Relaxed structures from a DFT study of an O vacancy holding one H in amorphous In-Ga-Zn oxide (In:Ga:Zn = 1:3:2)

They can include metastable forms and reference structures, such as a clean host or a free molecule. Learned potentials proposed many of the starting structures, and made any amorphous part.

A periodic cell (Ga36HIn12O95Zn24, charge -1), relaxed in HSE06:
168
Lattice="12.777 0 0 0 12.777 0 0 0 12.777" pbc="T T T"
O 7.452 0.788 0.069
O 10.246 9.02 0.079
O 10.397 1.14 0.336
O 2.763 7.209 0.297
O 0.5 9.436 0.314
Ga 6.843 2.537 0.352
O 8.773 11.248 0.367
O 0.701 12.588 0.367
O 5.17 8.348 0.731
Ga 2.407 5.286 0.827
O 3.601 0.919 0.895
O 1.391 3.057 1.131
O 3.164 10.116 1.056
Zn 1.35 10.945 1.158
O 9.796 6.309 1.317
O 5.798 11.339 1.292
Ga 7.406 12.178 1.268
Zn 8.263 5.092 1.407
Zn 1.695 1.017 1.531
In 11.752 5.717 1.455
Ga 6.799 7.848 1.587
Ga 3.519 8.422 1.599
O 6.618 6.008 1.675
Zn 4.175 2.696 1.804
O 3.791 4.662 1.801
O 1.002 5.815 1.943
In 9.76 9.888 1.939
Zn 11.347 0.507 1.96
O 6.158 2.536 2.066
O 11.285 11.357 2.236
In 4.032 11.909 2.236
O 11.47 3.918 2.613
O 8.043 8.9 2.578
Ga 0.408 3.249 2.691
O 8.57 3.819 2.81
O 1.983 12.054 2.804
O 0.207 1.402 2.874
O 8.035 11.889 2.953
In 4.981 5.864 3.061
O 3.312 7.422 3.092
O 10.146 1.236 3.319
O 11.196 8.932 3.288
Ga 10.07 3.009 3.43
O 5.998 7.769 3.542
Ga 6.996 3.197 3.551
O 3.379 2.37 3.653
O 3.798 10.297 3.694
Ga 11.807 10.611 3.833
O 5.224 12.729 3.763
In 1.51 6.345 3.959
O 12.124 6.368 4.126
Ga 6.646 11.706 4.146
O 1.06 4.071 4.185
O 5.946 4.503 4.29
Ga 7.499 8.573 4.43
Zn 4.497 8.706 4.369
Zn 9.276 12.733 4.371
Zn 0.915 0.73 4.493
Ga 2.37 11.076 4.507
Ga 2.808 3.704 4.732
Ga 10.852 7.812 4.736
O 0.631 10.411 4.654
Zn 4.182 1.109 4.903
O 3.371 5.446 4.885
O 7.719 2.284 4.958
O 10.595 11.409 5.025
O 9.204 8.825 5.094
O 6.566 10.119 5.115
O 10.337 3.527 5.214
Ga 11.499 5.016 5.279
O 2.49 0.044 5.415
O 10.129 6.266 5.517
O 7.651 12.433 5.568
O 1.551 7.378 5.759
O 12.582 1.326 5.976
O 7.239 7.296 6.017
Zn 6.236 5.025 6.058
Ga 8.781 3.196 6.194
O 4.481 8.163 6.199
Zn 0.769 9.104 6.167
Ga 10.041 10.131 6.224
O 5.264 1.921 6.273
O 11.434 8.811 6.321
O 2.702 10.471 6.319
Ga 6.895 1.113 6.529
O 2.472 3.135 6.469
O 12.503 4.381 6.709
Ga 8.773 6.466 6.7
Ga 0.683 2.769 6.778
O 8.03 4.76 6.757
In 3.17 6.542 6.815
Ga 6.962 10.919 6.87
Ga 5.979 7.743 7.295
Ga 2.433 12.169 7.268
O 8.297 1.929 7.434
O 5.164 5.845 7.431
O 8.651 10.424 7.405
Ga 11.99 0.358 7.482
Ga 3.859 9.574 7.452
Zn 4.043 2.617 7.614
O 6.319 12.444 7.739
O 5.806 9.678 7.806
O 0.7 12.064 7.82
O 11.063 11.434 7.895
O 0.649 9.161 8.124
O 3.22 0.868 8.184
O 9.519 7.143 8.177
Zn 11.225 8.033 8.245
Zn 0.28 5.155 8.347
O 3.143 8.183 8.395
O 10.809 1.333 8.507
O 0.515 2.067 8.476
O 2.063 5.873 8.549
O 3.479 11.067 8.641
Ga 12.587 10.657 8.774
Zn 4.768 12.569 8.871
O 5.004 3.613 9.038
Ga 1.431 7.677 9.027
O 6.447 7.404 9.059
Zn 8.95 1.463 9.2
O 12.425 6.822 9.205
Ga 5.738 5.521 9.283
In 9.492 10.786 9.297
Ga 11.719 2.496 9.581
Zn 2.105 1.676 9.66
H 2.471 3.354 9.678
Zn 8.362 7.155 9.731
O 11.213 9.532 9.7
Zn 6.245 9.349 9.796
O 7.459 5.186 9.91
O 12.48 4.161 9.956
Zn 2.937 4.871 10.142
O 8.312 9.257 10.097
O 7.383 2.222 10.287
Ga 5.555 2.579 10.429
O 9.96 3.056 10.425
In 2.648 10.204 10.365
O 0.665 11.163 10.426
O 8.837 12.541 10.387
O 5.075 0.758 10.549
O 4.502 5.856 10.601
Ga 8.267 3.816 10.712
O 1.569 8.413 10.731
O 4.469 9.094 10.841
In 11.56 5.77 10.896
Zn 6.89 0.038 11.028
O 12.558 1.622 11.056
O 9.67 6.487 11.101
O 6.508 10.902 11.209
O 11.168 11.711 11.534
Ga 0.025 12.613 11.485
Ga 3.352 0.685 11.712
Zn 4.417 7.363 11.694
In 11.796 9.717 11.695
O 3.411 11.614 11.665
O 1.918 4.902 11.876
Zn 8.035 9.81 11.935
In 0.628 3.313 11.969
Ga 9.655 12.591 12.12
O 5.383 3.027 12.176
O 12.348 6.923 12.447
Ga 1.145 7.836 12.434
Zn 10.222 2.917 12.479
In 4.92 10.362 12.457
O 8.296 3.686 12.641
O 11.607 4.281 12.581
Ga 9.42 7.385 12.661
O 7.706 8.048 12.712

A periodic cell (Ga36HIn12O95Zn24, charge +1), relaxed in r2SCAN:
168
Lattice="12.777 0 0 0 12.777 0 0 0 12.777" pbc="T T T"
O 10.207 9.053 0.019
O 10.521 1.187 0.201
O 2.803 7.197 0.295
O 0.519 9.469 0.305
Ga 6.93 2.569 0.377
O 8.768 11.289 0.356
O 0.602 12.644 0.394
O 3.559 0.94 0.843
Ga 2.429 5.224 0.811
O 5.168 8.392 0.753
O 1.415 3.158 1.067
O 3.15 10.152 1.082
Zn 1.327 10.992 1.163
O 9.785 6.353 1.312
O 5.782 11.465 1.266
Ga 7.42 12.243 1.258
Zn 8.268 5.136 1.404
Zn 1.694 1.093 1.482
In 11.761 5.8 1.451
Ga 6.801 7.86 1.595
Ga 3.502 8.446 1.624
Zn 4.251 2.717 1.717
O 6.61 6.012 1.671
O 3.815 4.663 1.837
Zn 11.433 0.546 1.872
O 1.028 5.833 1.905
In 9.807 9.937 1.91
O 6.215 2.416 2.066
O 11.342 11.407 2.201
In 4.031 11.985 2.268
O 8.075 8.939 2.524
Ga 0.436 3.347 2.646
O 11.492 4.006 2.618
O 8.58 3.78 2.717
O 0.251 1.496 2.826
O 1.958 12.099 2.826
O 8.046 11.944 2.946
In 5.021 5.874 3.139
O 3.312 7.476 3.138
O 10.175 1.248 3.205
O 11.262 8.982 3.24
Ga 10.106 3.021 3.357
Ga 7.027 3.175 3.523
O 6.03 7.822 3.516
O 3.412 2.346 3.596
O 3.852 10.343 3.705
O 5.237 0.025 3.822
Ga 11.855 10.668 3.811
In 1.542 6.393 3.966
O 1.113 4.14 4.144
O 12.156 6.452 4.094
Ga 6.66 11.754 4.143
O 5.964 4.432 4.303
Zn 9.323 12.775 4.319
Zn 1.038 0.75 4.385
Zn 4.536 8.737 4.375
Ga 7.577 8.662 4.369
Ga 2.391 11.07 4.502
Ga 2.868 3.735 4.623
Ga 10.854 7.886 4.7
O 0.658 10.408 4.676
Zn 4.233 1.209 4.946
O 7.751 2.271 4.948
O 3.469 5.457 4.868
O 9.285 9.015 5.012
O 10.693 11.53 5.035
O 10.366 3.547 5.147
O 6.59 10.161 5.111
Ga 11.487 5.081 5.197
O 2.555 0.048 5.418
O 10.079 6.308 5.398
O 7.682 12.487 5.57
O 1.616 7.327 5.848
O 12.651 1.288 5.91
O 7.352 7.44 5.925
Ga 8.845 3.224 6.15
Zn 6.029 4.419 6.212
O 4.56 8.135 6.221
Zn 0.796 9.056 6.161
Ga 10.119 10.229 6.236
O 5.338 2.236 6.339
O 2.463 3.136 6.346
O 11.481 8.827 6.315
O 2.705 10.434 6.318
Ga 6.936 1.21 6.52
O 12.479 4.424 6.636
Ga 8.729 6.402 6.621
Ga 0.662 2.816 6.651
O 7.954 4.727 6.688
Ga 7.021 11.074 6.843
In 3.29 6.453 6.853
Ga 6.191 8.101 7.12
Ga 2.438 12.113 7.228
Ga 11.945 0.281 7.311
O 8.378 1.967 7.416
O 8.68 10.493 7.411
Ga 3.843 9.539 7.479
Zn 3.851 2.557 7.563
O 5.035 5.334 7.61
O 6.289 12.585 7.703
O 5.822 9.858 7.778
O 11.135 11.387 7.778
O 0.759 12.274 8.04
O 9.519 7.091 8.092
O 0.803 9.273 8.131
O 3.219 0.802 8.154
Zn 11.193 8.017 8.156
Zn 0.296 5.119 8.301
O 10.907 1.313 8.429
O 0.659 2.395 8.446
O 3.197 8.095 8.407
O 2.089 5.795 8.595
O 3.476 11.036 8.661
O 6.472 7.562 8.85
Ga 12.62 10.678 8.792
Zn 4.769 12.547 8.882
Ga 1.434 7.676 8.981
O 12.447 6.846 9.097
Zn 8.994 1.519 9.168
Ga 5.846 5.853 9.228
In 9.515 10.826 9.318
Zn 1.746 1.153 9.489
Ga 11.761 2.537 9.474
O 3.998 3.255 9.532
O 11.221 9.52 9.623
Zn 8.451 7.271 9.678
O 7.515 5.359 9.827
Zn 6.231 9.437 9.794
H 3.313 2.688 9.959
O 12.462 4.204 9.971
O 7.195 2.472 10.084
O 8.303 9.28 10.082
Zn 3.024 5.169 10.173
O 9.901 3.026 10.322
O 8.777 12.64 10.319
In 2.624 10.156 10.376
O 0.614 11.143 10.495
O 5.062 0.728 10.597
Ga 5.457 2.567 10.601
Ga 8.242 3.922 10.613
O 4.703 5.911 10.651
O 1.549 8.375 10.714
O 4.493 9.092 10.845
O 12.681 1.583 10.887
In 11.577 5.855 10.854
Zn 6.87 0.013 10.992
O 9.678 6.535 11.068
O 6.512 10.906 11.216
O 11.039 11.69 11.433
Ga 12.656 12.606 11.525
Ga 3.312 0.655 11.68
In 11.809 9.687 11.652
O 3.351 11.602 11.661
O 2.036 4.828 11.795
Zn 4.549 7.392 11.811
In 0.58 3.346 11.917
Zn 8.056 9.814 11.95
Ga 9.58 12.671 12.095
O 5.355 3.018 12.335
Zn 10.197 2.979 12.416
O 12.364 6.978 12.425
Ga 1.186 7.859 12.459
In 4.903 10.393 12.478
O 8.3 3.746 12.553
O 11.585 4.331 12.554
Ga 9.387 7.403 12.643
O 7.66 8.041 12.675
O 7.568 0.83 12.76

A periodic cell (Ga36HIn12O95Zn24, charge +1), relaxed in HSE06:
168
Lattice="12.777 0 0 0 12.777 0 0 0 12.777" pbc="T T T"
O 10.238 9.046 0.03
O 10.482 1.179 0.227
O 2.79 7.191 0.284
O 0.512 9.464 0.275
Ga 6.92 2.56 0.379
O 8.768 11.279 0.351
O 0.634 12.631 0.381
O 5.175 8.373 0.741
O 3.56 0.931 0.842
Ga 2.421 5.228 0.814
O 1.4 3.143 1.076
O 3.161 10.12 1.076
Zn 1.354 10.976 1.132
Ga 7.413 12.221 1.248
O 9.812 6.339 1.289
O 5.776 11.445 1.256
Zn 8.28 5.138 1.407
In 11.773 5.757 1.408
Zn 1.694 1.07 1.504
Ga 6.81 7.863 1.594
Ga 3.512 8.417 1.607
Zn 4.25 2.721 1.725
O 6.625 6.021 1.681
O 3.82 4.676 1.821
Zn 11.396 0.546 1.898
O 1.022 5.83 1.911
In 9.818 9.912 1.907
O 6.219 2.45 2.071
O 11.306 11.403 2.22
In 4.034 11.956 2.259
O 8.08 8.946 2.523
O 11.498 3.997 2.607
Ga 0.434 3.33 2.654
O 8.587 3.798 2.735
O 0.248 1.482 2.842
O 1.979 12.082 2.8
O 8.024 11.967 2.94
In 5.024 5.875 3.118
O 3.323 7.449 3.12
O 10.177 1.272 3.243
O 11.258 8.976 3.248
Ga 10.109 3.042 3.376
Ga 7.03 3.202 3.528
O 6.033 7.829 3.509
O 3.418 2.371 3.602
O 3.835 10.328 3.701
O 5.214 0.001 3.811
Ga 11.839 10.66 3.818
In 1.544 6.382 3.969
O 1.11 4.14 4.14
Ga 6.655 11.767 4.141
O 12.176 6.454 4.15
O 5.969 4.464 4.298
Zn 9.317 12.77 4.315
Zn 0.996 0.756 4.423
Zn 4.525 8.723 4.366
Ga 7.571 8.668 4.365
Ga 2.384 11.076 4.486
Ga 2.854 3.738 4.639
Ga 10.863 7.878 4.706
O 0.651 10.425 4.669
Zn 4.225 1.205 4.923
O 3.455 5.454 4.882
O 7.74 2.305 4.959
O 9.281 8.994 5.009
O 10.675 11.514 5.034
O 6.606 10.177 5.107
O 10.365 3.566 5.162
Ga 11.492 5.088 5.232
O 2.531 0.044 5.404
O 10.083 6.311 5.408
O 7.666 12.507 5.563
O 1.641 7.347 5.824
O 12.63 1.297 5.945
O 7.348 7.45 5.927
Ga 8.839 3.238 6.157
Zn 6.046 4.475 6.203
O 4.563 8.145 6.221
Zn 0.796 9.061 6.151
Ga 10.102 10.213 6.22
O 5.329 2.215 6.325
O 2.446 3.119 6.349
O 11.471 8.835 6.313
O 2.708 10.446 6.309
Ga 6.933 1.222 6.523
Ga 8.732 6.423 6.619
Ga 0.654 2.811 6.687
O 12.483 4.419 6.659
O 7.964 4.747 6.697
In 3.289 6.471 6.849
Ga 7.022 11.084 6.835
Ga 6.187 8.109 7.119
Ga 2.428 12.11 7.213
Ga 11.941 0.29 7.348
O 8.376 1.975 7.414
O 8.682 10.511 7.4
Zn 3.852 2.542 7.547
Ga 3.84 9.547 7.468
O 5.04 5.366 7.603
O 6.297 12.586 7.701
O 5.821 9.865 7.768
O 11.132 11.403 7.8
O 0.759 12.268 8.03
O 3.223 0.786 8.13
O 9.52 7.118 8.083
O 0.777 9.267 8.122
Zn 11.204 8.029 8.165
Zn 0.303 5.132 8.315
O 3.185 8.106 8.384
O 10.906 1.33 8.45
O 0.659 2.375 8.474
O 2.095 5.81 8.594
O 3.47 11.029 8.658
O 6.477 7.57 8.844
Ga 12.62 10.683 8.792
Zn 4.767 12.542 8.868
Ga 1.436 7.688 8.976
O 12.452 6.853 9.106
Zn 8.991 1.531 9.175
Ga 5.851 5.865 9.224
In 9.514 10.829 9.3
Zn 1.772 1.135 9.485
Ga 11.763 2.539 9.5
O 4.01 3.233 9.526
O 11.22 9.543 9.638
Zn 8.461 7.276 9.673
O 7.51 5.366 9.84
Zn 6.23 9.44 9.785
H 3.331 2.672 9.953
O 12.455 4.209 9.969
O 7.191 2.479 10.079
O 8.312 9.297 10.076
Zn 3.025 5.155 10.173
O 9.886 3.038 10.328
O 8.79 12.625 10.326
In 2.633 10.166 10.372
O 0.626 11.161 10.481
O 5.067 0.71 10.591
Ga 5.459 2.544 10.598
Ga 8.226 3.924 10.622
O 4.7 5.912 10.633
O 1.573 8.386 10.702
In 11.579 5.85 10.847
O 4.49 9.092 10.841
O 12.647 1.605 10.932
Zn 6.874 12.77 11.007
O 9.702 6.554 11.062
O 6.504 10.89 11.222
O 11.066 11.706 11.452
Ga 12.682 12.617 11.523
Ga 3.319 0.639 11.694
In 11.801 9.72 11.652
O 3.357 11.586 11.67
O 2.046 4.797 11.803
Zn 4.541 7.389 11.795
In 0.585 3.341 11.931
Zn 8.052 9.81 11.943
Ga 9.591 12.653 12.097
O 5.355 3 12.325
Zn 10.187 2.963 12.403
O 12.395 6.935 12.412
Ga 1.183 7.862 12.434
O 11.587 4.31 12.538
In 4.901 10.374 12.475
O 8.285 3.737 12.556
Ga 9.409 7.406 12.64
O 7.688 8.044 12.688
O 7.54 0.818 12.77

A periodic cell (Ga36HIn12O95Zn24, charge +1), relaxed in r2SCAN:
168
Lattice="12.777 0 0 0 12.777 0 0 0 12.777" pbc="T T T"
O 10.178 9.05 0.028
O 1.127 12.674 0.09
O 10.452 1.222 0.312
O 2.796 7.246 0.306
O 0.502 9.495 0.31
O 8.817 11.299 0.343
Ga 6.838 2.524 0.36
Ga 2.447 5.321 0.801
O 5.159 8.426 0.756
O 3.165 10.206 0.925
O 3.502 0.918 1.004
O 1.343 3.043 1.131
Zn 1.311 10.977 1.181
Ga 7.451 12.244 1.223
O 9.752 6.347 1.316
O 5.824 11.438 1.313
Zn 8.22 5.117 1.369
In 11.735 5.81 1.447
O 6.572 6.019 1.648
Ga 6.784 7.863 1.579
Ga 3.512 8.546 1.647
Zn 1.665 1.075 1.746
Zn 4.224 2.728 1.704
O 3.785 4.671 1.832
O 1.006 5.816 1.897
In 9.801 9.96 1.916
Zn 11.269 0.6 1.997
O 6.197 2.424 2.089
O 11.4 11.446 2.181
In 4.03 11.958 2.251
O 8.067 8.938 2.502
O 11.457 4.015 2.615
Ga 0.383 3.339 2.685
O 8.55 3.867 2.784
O 1.903 12.033 2.783
O 0.145 1.466 2.928
O 8.096 11.934 2.91
In 5.001 5.879 3.127
O 3.304 7.475 3.099
O 11.268 8.996 3.211
O 10.087 1.321 3.311
Ga 10.064 3.101 3.414
Ga 7.01 3.193 3.54
O 6.029 7.814 3.516
O 3.375 2.335 3.596
O 3.755 10.229 3.563
Ga 11.885 10.669 3.79
In 1.55 6.394 3.947
O 5.191 12.724 3.854
O 12.164 6.455 4.106
Ga 6.687 11.754 4.081
O 1.08 4.134 4.17
O 5.927 4.436 4.314
Ga 7.578 8.648 4.348
Zn 4.537 8.726 4.382
Zn 9.325 12.77 4.368
Zn 0.966 0.787 4.503
Ga 2.378 11.042 4.472
Ga 2.851 3.735 4.621
Ga 10.864 7.884 4.68
O 0.669 10.342 4.656
O 3.445 5.462 4.843
Zn 4.226 1.211 4.945
O 7.754 2.317 4.984
O 9.295 9.027 4.954
O 10.743 11.54 5.038
O 6.574 10.159 5.054
O 10.385 3.583 5.2
Ga 11.536 5.093 5.26
O 2.524 0.03 5.363
O 10.113 6.318 5.432
O 7.713 12.48 5.512
O 1.614 7.302 5.839
O 7.378 7.456 5.934
O 12.634 1.38 5.986
Ga 8.863 3.246 6.195
Zn 6.047 4.453 6.212
O 4.565 8.102 6.208
Zn 0.795 9.022 6.151
Ga 10.129 10.213 6.209
O 5.355 2.186 6.329
O 11.471 8.819 6.306
O 2.774 10.439 6.261
O 2.518 3.142 6.356
Ga 6.983 1.207 6.492
Ga 8.752 6.416 6.639
O 12.52 4.416 6.703
O 7.961 4.746 6.716
Ga 0.747 2.826 6.764
Ga 7.032 11.023 6.766
In 3.269 6.431 6.864
Ga 6.183 8.063 7.129
Ga 2.417 12.118 7.201
Ga 11.918 0.231 7.263
O 8.423 1.948 7.436
O 8.661 10.415 7.353
Ga 3.843 9.518 7.456
Zn 3.936 2.625 7.601
O 5.022 5.332 7.599
O 6.393 12.547 7.636
O 0.676 12.069 7.747
O 5.827 9.841 7.752
O 11.047 11.382 7.794
O 3.236 0.791 8.092
O 9.539 7.095 8.116
O 0.763 9.18 8.108
Zn 11.23 8.005 8.17
O 11.018 1.343 8.434
Zn 0.3 5.16 8.353
O 3.216 8.083 8.399
O 0.88 2.367 8.556
O 2.102 5.792 8.642
O 3.467 11.016 8.618
Zn 4.796 12.494 8.608
Ga 12.631 10.64 8.732
O 6.456 7.538 8.862
Ga 1.479 7.665 9.033
Zn 9.139 1.548 9.167
O 12.455 6.856 9.175
Ga 5.787 5.835 9.252
In 9.485 10.784 9.255
Ga 11.991 2.467 9.461
O 3.872 3.139 9.527
O 11.235 9.552 9.642
Zn 2.344 1.649 9.701
Zn 8.42 7.212 9.676
O 7.45 5.318 9.84
Zn 6.262 9.453 9.775
O 12.439 4.185 9.978
O 8.307 9.256 10.058
O 7.017 2.389 10.188
Zn 3.04 4.913 10.164
O 8.949 12.631 10.322
O 5.202 0.535 10.363
O 9.762 3.027 10.369
In 2.687 10.243 10.4
O 0.704 11.198 10.372
Ga 5.22 2.468 10.608
Ga 8.089 3.839 10.629
O 4.623 5.906 10.652
O 1.594 8.453 10.73
O 4.524 9.141 10.837
Zn 7.042 0.085 10.9
In 11.535 5.829 10.87
H 4.579 12.66 10.88
O 12.52 1.627 11.046
O 9.658 6.558 11.073
O 6.599 10.951 11.2
Ga 0 12.614 11.412
O 3.621 11.796 11.525
O 11.211 11.691 11.626
In 11.787 9.643 11.662
O 2.002 4.824 11.836
Zn 4.474 7.417 11.772
Zn 8.101 9.816 11.93
Ga 2.771 0.633 12.026
In 0.539 3.355 12.007
Ga 9.702 12.653 12.117
O 5.193 2.831 12.379
Zn 10.134 2.976 12.373
O 12.355 7.013 12.408
Ga 1.184 7.887 12.447
In 5.014 10.402 12.471
O 8.185 3.734 12.585
O 11.528 4.352 12.562
O 7.535 0.824 12.746
Ga 9.352 7.398 12.654
O 7.634 8.055 12.656

A periodic cell (Ga36HIn12O95Zn24, charge +1), relaxed in HSE06:
168
Lattice="12.777 0 0 0 12.777 0 0 0 12.777" pbc="T T T"
O 10.202 9.047 0.055
O 1.143 12.665 0.086
O 10.422 1.22 0.32
O 2.778 7.244 0.291
O 0.488 9.491 0.282
O 8.813 11.301 0.334
Ga 6.816 2.526 0.372
O 5.162 8.415 0.74
Ga 2.444 5.329 0.79
O 3.168 10.177 0.907
O 3.509 0.896 1.014
O 1.328 3.005 1.143
Zn 1.328 10.961 1.147
Ga 7.431 12.225 1.212
O 9.777 6.329 1.301
O 5.816 11.401 1.29
Zn 8.229 5.114 1.385
In 11.747 5.77 1.437
O 6.585 6.035 1.639
Ga 6.789 7.872 1.567
Ga 3.519 8.524 1.628
Zn 4.212 2.719 1.72
Zn 1.664 1.043 1.758
O 3.788 4.676 1.804
O 1.009 5.787 1.902
In 9.783 9.952 1.915
Zn 11.235 0.595 2.01
O 6.19 2.489 2.108
O 11.347 11.436 2.196
In 4.02 11.907 2.223
O 8.061 8.938 2.509
O 11.461 3.991 2.618
Ga 0.383 3.309 2.697
O 8.554 3.883 2.816
O 1.913 12.001 2.754
O 0.14 1.439 2.941
O 8.068 11.93 2.9
In 4.994 5.879 3.072
O 3.312 7.439 3.067
O 11.228 8.985 3.218
O 10.077 1.326 3.339
Ga 10.061 3.104 3.436
O 6.022 7.807 3.51
O 3.715 10.188 3.55
O 3.383 2.346 3.601
Ga 7.005 3.229 3.569
Ga 11.851 10.65 3.789
O 5.165 12.657 3.807
In 1.555 6.363 3.942
O 12.179 6.429 4.112
Ga 6.672 11.732 4.076
O 1.08 4.111 4.174
O 5.962 4.529 4.317
Ga 7.555 8.618 4.347
Zn 4.512 8.694 4.368
Ga 2.354 11.033 4.449
Zn 9.298 12.755 4.359
Zn 0.909 0.777 4.54
Ga 2.849 3.723 4.643
O 0.641 10.359 4.641
Ga 10.883 7.852 4.673
Zn 4.201 1.142 4.898
O 3.429 5.453 4.85
O 7.727 2.357 5.013
O 9.261 8.91 4.996
O 10.675 11.483 5.014
O 6.6 10.146 5.059
O 10.384 3.582 5.217
O 2.479 0.004 5.346
Ga 11.555 5.072 5.272
O 10.155 6.305 5.456
O 7.673 12.484 5.501
O 1.628 7.322 5.798
O 7.323 7.365 5.949
O 12.613 1.385 6.028
Zn 6.206 4.914 6.138
Zn 0.794 9.031 6.136
Ga 8.85 3.258 6.212
O 4.559 8.118 6.205
Ga 10.099 10.157 6.179
O 5.291 1.951 6.31
O 11.472 8.821 6.276
O 2.745 10.433 6.251
O 2.514 3.124 6.365
Ga 6.975 1.192 6.51
O 12.54 4.416 6.715
Ga 8.815 6.481 6.658
Ga 0.751 2.825 6.785
O 8.051 4.799 6.768
Ga 7.045 11.017 6.769
In 3.25 6.458 6.852
Ga 6.162 8.05 7.149
Ga 2.405 12.108 7.19
Ga 11.917 0.248 7.32
O 8.676 10.41 7.342
O 8.416 1.952 7.437
Ga 3.839 9.527 7.434
Zn 3.963 2.567 7.56
O 5.083 5.502 7.572
O 5.824 9.837 7.734
O 6.476 12.513 7.712
O 11.052 11.403 7.816
O 0.675 12.068 7.752
O 3.224 0.76 8.093
O 9.565 7.202 8.118
O 0.692 9.153 8.102
Zn 11.292 8.045 8.188
Zn 0.309 5.159 8.373
O 3.185 8.104 8.368
O 11.017 1.361 8.475
O 0.88 2.371 8.572
O 2.113 5.802 8.631
O 3.472 11.008 8.598
Zn 4.814 12.499 8.576
Ga 12.63 10.652 8.741
O 6.487 7.584 8.892
Ga 1.477 7.67 9.035
Zn 9.125 1.577 9.18
O 12.469 6.849 9.2
In 9.493 10.809 9.233
Ga 5.811 5.887 9.272
Ga 12.006 2.474 9.485
O 3.906 3.139 9.486
Zn 2.366 1.649 9.691
Zn 8.453 7.254 9.685
O 11.239 9.591 9.67
Zn 6.271 9.484 9.763
O 7.457 5.346 9.864
O 12.432 4.19 9.987
O 8.332 9.305 10.061
O 7.013 2.408 10.189
Zn 3.053 4.897 10.152
O 5.205 0.534 10.349
O 8.956 12.631 10.333
O 9.74 3.052 10.383
In 2.698 10.261 10.384
O 0.723 11.219 10.361
Ga 5.221 2.463 10.6
Ga 8.07 3.855 10.648
O 4.619 5.916 10.638
O 1.621 8.467 10.718
O 4.517 9.148 10.824
Zn 7.042 0.079 10.909
In 11.543 5.824 10.883
H 4.589 12.672 10.86
O 12.536 1.637 11.066
O 9.691 6.59 11.075
O 6.586 10.948 11.199
Ga 0.028 12.625 11.41
O 3.623 11.791 11.52
O 11.237 11.717 11.642
In 11.764 9.684 11.676
O 2.018 4.786 11.838
Zn 4.453 7.428 11.752
Zn 8.094 9.826 11.925
Ga 2.792 0.631 12.038
In 0.545 3.349 12.032
Ga 9.71 12.647 12.116
O 5.185 2.817 12.368
Zn 10.119 2.972 12.37
O 12.387 6.967 12.419
Ga 1.176 7.896 12.418
In 5.004 10.393 12.451
O 8.164 3.732 12.598
O 11.534 4.333 12.562
Ga 9.375 7.404 12.663
O 7.664 8.068 12.666
O 7.492 0.821 12.765
